Relaxed structures from a DFT study of Al(CH2CHCH2)I adsorbed on Al/Rh-terminated RhAl(110)

They can include metastable forms and reference structures, such as a clean host or a free molecule. Learned potentials proposed many of the starting structures, and made any amorphous part.

A slab (Al33C3H5IRh32), relaxed in rev-vdW-DF2 with the first 32 atoms held:
74
Lattice="10.3569 0 0 -3.4523 9.7646 0 0 0 25" pbc="T T F"
Rh 0.863 1.221 6
Al 3.452 1.221 6
Rh 6.042 1.221 6
Al 8.631 1.221 6
Al 0 3.662 6
Rh 2.589 3.662 6
Al 5.178 3.662 6
Rh 7.768 3.662 6
Rh -0.863 6.103 6
Al 1.726 6.103 6
Rh 4.315 6.103 6
Al 6.905 6.103 6
Al -1.726 8.544 6
Rh 0.863 8.544 6
Al 3.452 8.544 6
Rh 6.042 8.544 6
Al 0 0 8.114
Rh 2.589 0 8.114
Al 5.178 0 8.114
Rh 7.768 0 8.114
Rh -0.863 2.441 8.114
Al 1.726 2.441 8.114
Rh 4.315 2.441 8.114
Al 6.905 2.441 8.114
Al -1.726 4.882 8.114
Rh 0.863 4.882 8.114
Al 3.452 4.882 8.114
Rh 6.042 4.882 8.114
Rh -2.589 7.324 8.114
Al 0 7.324 8.114
Rh 2.589 7.324 8.114
Al 5.179 7.324 8.114
Rh 0.866 1.216 10.181
Al 3.436 1.198 10.231
Rh 6.057 1.202 10.195
Rh 2.607 3.646 10.18
Al 0.02 3.67 10.236
Rh 7.758 3.69 10.191
Rh -0.871 6.108 10.177
Al 1.722 6.096 10.245
Rh 4.339 6.088 10.217
Rh 0.863 8.538 10.183
Rh 6.007 8.563 10.215
Al 8.643 1.215 10.262
Al 5.183 3.676 10.266
Al 6.906 6.106 10.266
Al -1.725 8.541 10.251
Al 3.446 8.547 10.283
Al 6.978 2.419 12.23
Rh -0.814 2.461 12.237
Rh 0.865 4.879 12.248
Rh 2.596 -0.001 12.262
Rh 4.319 2.435 12.285
Rh 2.581 7.301 12.256
Rh 7.758 7.331 12.251
Al 0.041 0.018 12.383
Rh 6.079 4.843 12.419
Al -1.668 4.899 12.424
Al 3.398 4.854 12.423
Al 5.163 7.326 12.357
Al 1.699 9.755 12.392
Rh 7.745 0.02 12.478
Al 1.756 2.461 12.5
Al -0.005 7.307 12.453
Al 5.324 2.873 14.374
C 4.479 9.372 14.69
C 7.625 0.972 14.816
H 8.473 1.667 14.788
H 5.52 9.067 14.823
H 3.74 8.639 15.026
I 5.924 5.333 15.238
C 6.385 1.521 15.443
H 5.673 0.709 15.674
H 6.687 2.001 16.39

A slab (Al33C3H5IRh32), relaxed in rev-vdW-DF2 with the first 32 atoms held:
74
Lattice="10.3569 0 0 -3.4523 9.7646 0 0 0 25" pbc="T T F"
Rh 0.863 1.221 6
Al 3.452 1.221 6
Rh 6.042 1.221 6
Al 8.631 1.221 6
Al 0 3.662 6
Rh 2.589 3.662 6
Al 5.178 3.662 6
Rh 7.768 3.662 6
Rh -0.863 6.103 6
Al 1.726 6.103 6
Rh 4.315 6.103 6
Al 6.905 6.103 6
Al -1.726 8.544 6
Rh 0.863 8.544 6
Al 3.452 8.544 6
Rh 6.042 8.544 6
Al 0 0 8.114
Rh 2.589 0 8.114
Al 5.178 0 8.114
Rh 7.768 0 8.114
Rh -0.863 2.441 8.114
Al 1.726 2.441 8.114
Rh 4.315 2.441 8.114
Al 6.905 2.441 8.114
Al -1.726 4.882 8.114
Rh 0.863 4.882 8.114
Al 3.452 4.882 8.114
Rh 6.042 4.882 8.114
Rh -2.589 7.324 8.114
Al 0 7.324 8.114
Rh 2.589 7.324 8.114
Al 5.179 7.324 8.114
Rh 0.867 1.223 10.184
Al 3.458 1.228 10.241
Rh 6.062 1.21 10.18
Al 8.644 1.244 10.233
Al 5.178 3.642 10.235
Rh 2.581 3.666 10.177
Rh 7.773 3.661 10.182
Rh -0.894 6.128 10.216
Rh 4.285 6.103 10.187
Rh 0.887 8.527 10.211
Rh 6.066 8.537 10.199
Al 0.002 3.66 10.254
Al 1.724 6.098 10.261
Al 6.914 6.093 10.268
Al -1.729 8.55 10.277
Al 3.443 8.539 10.268
Rh 2.612 0.016 12.249
Rh 4.318 2.44 12.246
Rh 6.031 4.827 12.239
Rh 0.854 4.889 12.249
Al 5.225 7.245 12.228
Rh 7.771 0.002 12.293
Rh 9.493 2.437 12.266
Al -0.001 7.341 12.34
Al 10.346 0.024 12.394
Al 5.186 0.06 12.425
Al 3.455 4.821 12.426
Al 8.624 4.851 12.401
Rh 2.633 7.3 12.41
Al 1.737 2.448 12.453
Al 6.894 2.409 12.5
Rh 7.747 7.332 12.472
Al 4.242 8.61 14.356
C -2.204 6.922 14.631
C 7.163 7.922 14.714
H -1.168 7.199 14.841
H -2.815 8.946 14.842
H 7.88 5.909 14.944
I 2.091 7.271 15.217
H 5.55 6.609 15.3
C 5.789 7.688 15.277
H 5.798 8.041 16.327

A slab (Al33C3H5IRh32), relaxed in rev-vdW-DF2 with the first 32 atoms held:
74
Lattice="10.3569 0 0 -3.4523 9.7646 0 0 0 25" pbc="T T F"
Rh 0.863 1.221 6
Al 3.452 1.221 6
Rh 6.042 1.221 6
Al 8.631 1.221 6
Al 0 3.662 6
Rh 2.589 3.662 6
Al 5.178 3.662 6
Rh 7.768 3.662 6
Rh -0.863 6.103 6
Al 1.726 6.103 6
Rh 4.315 6.103 6
Al 6.905 6.103 6
Al -1.726 8.544 6
Rh 0.863 8.544 6
Al 3.452 8.544 6
Rh 6.042 8.544 6
Al 0 0 8.114
Rh 2.589 0 8.114
Al 5.178 0 8.114
Rh 7.768 0 8.114
Rh -0.863 2.441 8.114
Al 1.726 2.441 8.114
Rh 4.315 2.441 8.114
Al 6.905 2.441 8.114
Al -1.726 4.882 8.114
Rh 0.863 4.882 8.114
Al 3.452 4.882 8.114
Rh 6.042 4.882 8.114
Rh -2.589 7.324 8.114
Al 0 7.324 8.114
Rh 2.589 7.324 8.114
Al 5.179 7.324 8.114
Rh 0.884 1.209 10.18
Al 3.468 1.244 10.231
Rh 6.048 1.223 10.183
Al 8.636 1.227 10.245
Al -0.001 3.641 10.236
Rh 2.594 3.661 10.181
Rh 7.76 3.668 10.177
Rh -0.893 6.102 10.191
Rh 4.286 6.129 10.214
Rh 0.886 8.536 10.195
Rh 6.064 8.527 10.217
Al 5.182 3.662 10.251
Al 1.735 6.093 10.263
Al 6.902 6.101 10.266
Al -1.738 8.535 10.266
Al 3.447 8.55 10.282
Rh -0.859 2.441 12.248
Rh 0.861 4.829 12.238
Al 0.046 7.262 12.231
Rh 7.786 0.015 12.256
Rh 4.318 2.435 12.263
Rh 6.031 4.889 12.251
Rh -0.856 9.763 12.285
Al 5.178 0.029 12.391
Al 0.009 0.061 12.423
Al 3.449 4.838 12.384
Al 8.634 4.822 12.425
Rh -2.539 7.301 12.419
Al 5.172 7.337 12.356
Al 1.717 2.406 12.5
Al 6.918 2.451 12.454
Rh 2.564 7.339 12.478
Al -0.934 8.669 14.374
C 3.014 7.309 14.691
H 1.258 6.105 14.792
H 3.653 6.432 14.825
C 1.627 7.138 14.818
H 3.457 8.252 15.023
I 7.301 7.288 15.238
C 0.695 8.123 15.443
H 1.222 9.066 15.671
H 0.345 7.68 16.393

A slab (Al33C3H5IRh32), relaxed in rev-vdW-DF2 with the first 32 atoms held:
74
Lattice="10.3569 0 0 -3.4523 9.7646 0 0 0 25" pbc="T T F"
Rh 0.863 1.221 6
Al 3.452 1.221 6
Rh 6.042 1.221 6
Al 8.631 1.221 6
Al 0 3.662 6
Rh 2.589 3.662 6
Al 5.178 3.662 6
Rh 7.768 3.662 6
Rh -0.863 6.103 6
Al 1.726 6.103 6
Rh 4.315 6.103 6
Al 6.905 6.103 6
Al -1.726 8.544 6
Rh 0.863 8.544 6
Al 3.452 8.544 6
Rh 6.042 8.544 6
Al 0 0 8.114
Rh 2.589 0 8.114
Al 5.178 0 8.114
Rh 7.768 0 8.114
Rh -0.863 2.441 8.114
Al 1.726 2.441 8.114
Rh 4.315 2.441 8.114
Al 6.905 2.441 8.114
Al -1.726 4.882 8.114
Rh 0.863 4.882 8.114
Al 3.452 4.882 8.114
Rh 6.042 4.882 8.114
Rh -2.589 7.324 8.114
Al 0 7.324 8.114
Rh 2.589 7.324 8.114
Al 5.179 7.324 8.114
Rh 0.828 1.24 10.214
Rh 6.042 1.214 10.183
Al 5.162 3.639 10.231
Rh 7.783 3.643 10.195
Rh 2.592 3.657 10.181
Rh -0.873 6.131 10.191
Al 1.746 6.111 10.236
Rh 4.333 6.087 10.18
Rh 0.855 8.55 10.177
Al 3.448 8.537 10.245
Rh 6.065 8.529 10.217
Al 3.453 1.217 10.251
Al 8.624 1.224 10.282
Al 0.013 3.656 10.263
Al 6.909 6.117 10.266
Al -1.725 8.547 10.266
Al -1.652 4.859 12.23
Rh 0.912 4.902 12.238
Rh 2.591 7.32 12.248
Rh 2.579 0.008 12.251
Rh 4.322 2.441 12.263
Rh 6.045 4.876 12.286
Rh 4.307 9.742 12.256
Al 10.343 0.002 12.356
Al 6.877 2.432 12.39
Al 1.766 2.459 12.384
Rh -2.551 7.284 12.419
Al 0.058 7.34 12.424
Al 5.124 7.295 12.423
Rh 9.47 2.459 12.479
Al 3.482 4.902 12.5
Al 1.721 9.748 12.454
Al 7.052 5.31 14.375
C -0.713 2.032 14.688
H 0.324 1.718 14.828
C -1.009 3.4 14.812
H -0.155 4.088 14.79
H 8.897 1.305 15.018
I -2.706 7.769 15.239
C 8.111 3.955 15.441
H 7.394 3.146 15.669
H 8.414 4.431 16.391

A slab (Al33C3H5IRh32), relaxed in rev-vdW-DF2 with the first 32 atoms held:
74
Lattice="10.3569 0 0 -3.4523 9.7646 0 0 0 25" pbc="T T F"
Rh 0.863 1.221 6
Al 3.452 1.221 6
Rh 6.042 1.221 6
Al 8.631 1.221 6
Al 0 3.662 6
Rh 2.589 3.662 6
Al 5.178 3.662 6
Rh 7.768 3.662 6
Rh -0.863 6.103 6
Al 1.726 6.103 6
Rh 4.315 6.103 6
Al 6.905 6.103 6
Al -1.726 8.544 6
Rh 0.863 8.544 6
Al 3.452 8.544 6
Rh 6.042 8.544 6
Al 0 0 8.114
Rh 2.589 0 8.114
Al 5.178 0 8.114
Rh 7.768 0 8.114
Rh -0.863 2.441 8.114
Al 1.726 2.441 8.114
Rh 4.315 2.441 8.114
Al 6.905 2.441 8.114
Al -1.726 4.882 8.114
Rh 0.863 4.882 8.114
Al 3.452 4.882 8.114
Rh 6.042 4.882 8.114
Rh -2.589 7.324 8.114
Al 0 7.324 8.114
Rh 2.589 7.324 8.114
Al 5.179 7.324 8.114
Rh 0.874 1.211 10.181
Rh 6.021 1.229 10.204
Al 8.633 1.224 10.243
Rh 2.604 3.644 10.204
Al 5.159 3.636 10.241
Al -0.003 3.658 10.244
Rh 7.758 3.671 10.171
Rh -0.884 6.121 10.207
Al 1.73 6.106 10.243
Rh 4.328 6.098 10.173
Al 3.452 8.54 10.243
Rh 6.067 8.531 10.207
Rh 0.851 8.55 10.181
Al 3.452 1.22 10.271
Al 6.925 6.134 10.258
Al -1.729 8.536 10.284
Rh 0.864 4.88 12.242
Rh 6.03 4.875 12.235
Rh 2.586 7.333 12.25
Rh 4.316 9.759 12.241
Rh 2.593 0.002 12.267
Rh -0.85 2.436 12.251
Al 10.331 0.015 12.382
Rh 4.321 2.449 12.367
Al 6.959 2.435 12.391
Al 1.71 2.455 12.418
Al 8.636 4.845 12.409
Al 3.434 4.928 12.401
Rh -2.584 7.314 12.437
Al 0.032 7.306 12.386
Al 5.149 7.311 12.427
Al 1.748 9.752 12.416
Al 6.019 4.639 14.531
H -1.727 8.514 14.693
C -2.601 7.868 14.823
H 6.818 8.384 15.052
H -1.396 6.172 15.226
I 4.452 2.592 15.253
C 7.949 6.589 15.304
C 6.944 5.743 15.947
H 6.131 6.323 16.414
H 7.383 5.051 16.681
